Relaxed surfaces of Na2ReO4 (I4/mmm)

Miller indices refer to the conventional cell with roughly a = 3.8 Å, c = 11.8 Å. A slab's termination, or an adsorbate's site, needn't be the most stable one. Unless it was free, the lattice is the bulk crystal's, which may come from another functional.

A (001) slab (8 Na, 16 O and 4 Re atoms), relaxed in r2SCAN with the first 8 atoms held:
28
Lattice="5.4849 0 0 0 5.4849 0 0 0 24.2839" pbc="T T F"
Na 0 0 10.958
O 2.742 0 11.048
O 0 2.742 11.048
Na 2.742 2.742 10.958
O 0 0 13.236
O 2.742 2.742 13.236
Na 2.742 0 13.326
Na 0 2.742 13.326
O 2.742 0 7.41
O 0 2.742 7.41
Na 0 0 7.553
Na 2.742 2.742 7.553
Re 2.742 0 9.223
O 1.371 1.371 9.223
O 4.114 1.371 9.223
Re 0 2.742 9.223
O 1.371 4.114 9.223
O 4.114 4.114 9.223
Re 0 0 15.06
O 1.371 1.371 15.061
O 4.114 1.371 15.061
Re 2.742 2.742 15.06
O 1.371 4.114 15.061
O 4.114 4.114 15.061
Na 2.742 0 16.731
Na 0 2.742 16.731
O 0 0 16.874
O 2.742 2.742 16.874

A (110) slab (8 Na, 16 O and 4 Re atoms), relaxed in r2SCAN with the first 12 atoms held:
28
Lattice="5.4849 0 0 -2.7425 5.8264 0 0 0 25.7899" pbc="T T F"
Re 2.742 0 11.524
Na 0 1.729 11.524
O 2.742 1.819 11.524
O 0 4.008 11.524
Na 2.742 4.098 11.524
O 1.371 0 12.895
O 4.114 0 12.895
Re 0 0 14.266
Na 2.742 1.729 14.266
O 0 1.819 14.266
O 2.742 4.008 14.266
Na 0 4.098 14.266
O 3.827 0 7.811
O 0.377 1.661 8.331
O 3.12 4.166 8.331
Na 2.641 1.807 8.545
Na -0.102 4.019 8.545
Re 5.358 0 8.756
O 1.549 0 10.02
O 4.432 0 10.365
O 1.689 0 15.424
O 4.291 0 15.77
Re 2.615 0 17.033
Na -0.102 1.807 17.246
Na 2.641 4.019 17.246
O 3.119 1.661 17.458
O 0.377 4.166 17.458
O 1.084 0 17.979

A (112) slab (12 Na, 24 O and 6 Re atoms), relaxed in r2SCAN with the first 20 atoms held:
42
Lattice="5.4849 0 0 0 6.4395 0 0 0 29.708" pbc="T T F"
Na 0 6.043 11.868
O 2.742 5.962 11.907
O 1.371 1.752 12.373
O 4.114 1.752 12.373
O 0 3.982 12.839
Na 2.742 3.9 12.877
Re 0 2.336 13.613
Na 2.742 0.772 14.35
O 0 0.69 14.388
O 1.371 2.92 14.854
O 4.114 2.92 14.854
O 2.742 5.149 15.32
Na 0 5.068 15.358
Re 2.742 3.504 16.095
Na 0 1.94 16.831
O 2.742 1.858 16.869
O 1.371 4.088 17.335
O 4.114 4.088 17.335
Na 2.742 6.236 17.84
O 0 6.317 17.801
O 0.481 0.686 7.347
Na 2.597 1.239 7.855
O 3.784 5.673 7.872
Re 5.303 6.197 8.666
O 0.351 4.601 9.261
Na 2.579 4.862 9.625
O 1.452 0.54 9.796
O 4.318 0.643 9.977
O 2.868 2.779 10.315
Na 5.404 2.711 10.476
Re 2.683 1.168 11.122
Re 5.426 4.672 18.586
Na 2.662 3.127 19.231
O 0.125 3.06 19.392
O 1.576 5.195 19.731
O 4.195 5.299 19.913
Na 5.321 0.978 20.085
O 3.092 1.237 20.448
Re 2.561 6.08 21.043
O 1.042 0.164 21.838
Na 5.34 4.598 21.853
O 3.225 5.152 22.362

A (101) slab (12 Na, 24 O and 6 Re atoms, net moment 0.6 μB), relaxed in r2SCAN with the first 16 atoms held:
42
Lattice="6.4395 0 0 2.3359 7.3968 0 0 0 25.8599" pbc="T T F"
O 4.688 0.553 11.09
O 5.856 4.252 11.09
Na 6.836 1.909 11.636
Na 8.004 5.607 11.636
O 2.458 1.257 12.356
O 3.626 4.956 12.356
Re 4.104 0.738 12.93
O 4.688 2.587 12.93
Re 5.272 4.436 12.93
O 5.856 6.285 12.93
O 5.749 0.218 13.504
O 6.917 3.916 13.504
Na 2.539 3.265 14.224
Na 3.707 6.964 14.224
O 3.52 0.922 14.77
O 4.688 4.621 14.77
O 5.99 0.12 7.525
Na 1.493 1.359 8.121
Na 2.793 5.389 8.128
O 4.977 4.562 8.258
O 3.566 0.854 8.844
O 1.577 3.545 8.922
Re 5.279 0.345 9.146
O 5.802 2.222 9.266
Re 6.32 4.098 9.273
O 7.035 5.905 9.294
O 2.784 7.269 9.975
Na 3.605 2.65 10.456
Na 4.874 6.799 10.663
Na 5.669 2.073 15.197
Na 6.938 6.223 15.404
O 1.32 1.603 15.884
O 3.508 2.967 16.566
Re 4.223 4.774 16.587
O 4.741 6.65 16.594
Re 2.929 1.131 16.714
O 2.526 5.327 16.938
O 4.642 0.621 17.016
O 5.566 4.31 17.602
Na 0.274 0.117 17.739
Na 1.311 3.483 17.732
O 2.217 1.355 18.335
